Relaxed point defects in Hf2N2O (Iba2)

Each is one defect in a periodic cell, named by the atoms that it adds and removes. Nearby atoms may have rearranged, and its site needn't be the most stable one. Unless it was free, the lattice is the bulk crystal's, which may come from another functional.

Sc in place of one Hf atom (Hf31N32O16Sc, charge +1), loosely relaxed in r2SCAN:
80
Lattice="0 0 10.0185 -10.0504 0 0 0 -10.0764 0" pbc="T T T"
Hf -7.682 -7.959 0.019
Hf -2.393 -2.13 0.017
Hf -5.054 -10.061 0.272
Hf -10.032 -5.044 0.28
N -1.528 -3.77 1.041
N -6.541 -1.295 1.032
N -3.443 -8.816 1.069
N -8.541 -6.346 1.104
N -3.901 -6.023 1.196
N -6.147 -4.079 1.221
N -8.952 -9.089 1.266
N -1.166 -0.961 1.276
O -6.205 -8.642 1.574
O -8.853 -3.61 1.567
O -3.839 -1.415 1.638
O -1.241 -6.603 1.688
Hf -4.68 -7.543 2.483
Hf -7.545 -5.147 2.489
Hf -2.517 -4.931 2.477
Hf -5.408 -2.544 2.509
Hf -0.362 -2.538 2.491
Hf -7.526 -0.107 2.451
Hf -2.622 -0.012 2.497
Hf -9.66 -7.539 2.568
N -8.799 -1.508 3.421
N -6.207 -6.463 3.464
N -3.845 -3.603 3.455
N -3.951 -9.009 3.847
N -1.102 -4.031 3.824
N -6.1 -1.026 3.83
O -8.431 -8.815 3.928
O -3.52 -6.287 3.932
N -8.93 -6.048 3.862
O -6.57 -3.734 3.953
O -1.507 -1.312 3.959
N -1.078 -8.498 4.111
Hf -9.893 -0.153 4.62
Hf -5.056 -5.011 4.684
Hf -7.447 -7.183 5.024
Hf -2.596 -2.908 5.028
Hf -7.572 -2.172 5.035
Hf -2.704 -7.761 5.124
Hf -0.014 -5.024 5.291
Hf -5.059 -0.012 5.281
N -0.995 -8.871 5.713
N -3.507 -1.293 6.047
N -6.558 -8.791 6.086
N -1.59 -6.243 6.119
N -8.51 -3.749 6.074
N -6.135 -6.011 6.23
N -3.93 -4.061 6.238
N -8.95 -0.977 6.215
O -8.86 -6.455 6.585
O -1.201 -3.565 6.583
O -6.238 -1.459 6.583
O -3.829 -8.637 6.651
Hf -7.571 -9.959 7.528
Hf -0.371 -7.498 7.483
Hf -2.517 -5.093 7.545
Hf -7.552 -4.937 7.496
Hf -9.685 -2.507 7.541
Hf -4.691 -2.55 7.517
Hf -2.601 -0.173 7.548
Hf -5.428 -7.543 7.557
N -8.886 -8.613 8.444
N -3.853 -6.455 8.468
N -6.224 -3.618 8.471
N -1.214 -1.45 8.462
O -1.619 -8.742 8.693
N -3.925 -1.007 8.846
N -6.151 -9.067 8.865
N -1.09 -6.068 8.876
N -8.968 -4.043 8.852
O -8.476 -1.332 8.91
O -6.586 -6.348 8.979
O -3.521 -3.712 8.99
Sc -0.021 -10.059 9.681
Hf -5.042 -5.041 9.699
Hf -2.6 -7.198 10.004
Hf -7.469 -2.899 10.017
